Relaxed crystal structures

Hg3Al2Cl8 (P-1), relaxed in r2SCAN+D4:
{"group": "P-1", "cell": {"a": 6.312, "b": 6.393, "c": 9.926, "alpha": 76.56, "beta": 70.87, "gamma": 100.42}, "sites": [["Hg", "1a", 0, 0, 0], ["Hg", "2i", 0.2864, 0.3615, 0.788], ["Al", "2i", 0.6903, 0.8799, 0.7319], ["Cl", "2i", 0.573, 0.7319, 0.5804], ["Cl", "2i", 0.986, 0.7737, 0.7454], ["Cl", "2i", 0.7755, 0.2347, 0.6541], ["Cl", "2i", 0.4033, 0.7432, 0.9459]]}

AlNbCl8 (Pmmn), relaxed in r2SCAN+D4:
{"group": "Pmmn", "origin": 2, "cell": {"a": 8.137, "b": 7.775, "c": 8.779}, "sites": [["Nb", "2a", 0.25, 0.25, 0.7151], ["Al", "2a", 0.25, 0.25, 0.1186], ["Cl", "4e", 0.25, 0.0247, 0.5557], ["Cl", "4e", 0.25, 0.0377, 0.9519], ["Cl", "4f", 0.5303, 0.25, 0.7559], ["Cl", "4f", 0.4679, 0.25, 0.2462]]}

Hg3AlCl4 (P-1), relaxed in r2SCAN+D4:
{"group": "P-1", "cell": {"a": 5.457, "b": 8.698, "c": 11.175, "alpha": 86.13, "beta": 72.1, "gamma": 112.26}, "sites": [["Hg", "2i", 0.8923, 0.0468, 0.9205], ["Hg", "2i", 0.6612, 0.114, 0.7577], ["Hg", "2i", 0.4317, 0.1422, 0.5763], ["Al", "2i", 0.6009, 0.4065, 0.2578], ["Cl", "2i", 0.1936, 0.205, 0.3821], ["Cl", "2i", 0.8265, 0.2913, 0.1322], ["Cl", "2i", 0.5385, 0.5923, 0.1515], ["Cl", "2i", 0.8218, 0.5148, 0.3818]]}

Hg3AlBr4 (P-1), relaxed in r2SCAN+D4:
{"group": "P-1", "cell": {"a": 5.592, "b": 8.885, "c": 11.617, "alpha": 84, "beta": 75.53, "gamma": 110.86}, "sites": [["Hg", "2i", 0.8971, 0.0444, 0.9173], ["Hg", "2i", 0.6727, 0.1091, 0.7516], ["Hg", "2i", 0.4534, 0.1418, 0.5689], ["Al", "2i", 0.5941, 0.4088, 0.2539], ["Br", "2i", 0.1829, 0.2022, 0.3787], ["Br", "2i", 0.8182, 0.2847, 0.1296], ["Br", "2i", 0.5256, 0.6076, 0.1398], ["Br", "2i", 0.8254, 0.5199, 0.3841]]}

Hg7Al2Br8 (P-1), relaxed in r2SCAN+D4:
{"group": "P-1", "cell": {"a": 5.748, "b": 8.776, "c": 13.589, "alpha": 68.42, "beta": 61.9, "gamma": 91.02}, "sites": [["Hg", "1a", 0, 0, 0], ["Hg", "2i", 0.8492, 0.0706, 0.8327], ["Hg", "2i", 0.5974, 0.0927, 0.7045], ["Hg", "2i", 0.3486, 0.1066, 0.5671], ["Al", "2i", 0.5102, 0.4331, 0.2336], ["Br", "2i", 0.1071, 0.2287, 0.3862], ["Br", "2i", 0.8239, 0.2953, 0.1446], ["Br", "2i", 0.4401, 0.6384, 0.0928], ["Br", "2i", 0.6379, 0.5441, 0.3355]]}

Hg3AlI4 (P-1), relaxed in r2SCAN+D4:
{"group": "P-1", "cell": {"a": 5.913, "b": 9.089, "c": 12.59, "alpha": 78.95, "beta": 78.8, "gamma": 106.88}, "sites": [["Hg", "2i", 0.8981, 0.0348, 0.9169], ["Hg", "2i", 0.6732, 0.0956, 0.757], ["Hg", "2i", 0.4566, 0.1713, 0.5901], ["Al", "2i", 0.5997, 0.4093, 0.2524], ["I", "2i", 0.2028, 0.1948, 0.3859], ["I", "2i", 0.8289, 0.2721, 0.136], ["I", "2i", 0.5089, 0.6239, 0.1251], ["I", "2i", 0.8354, 0.5329, 0.3809]]}
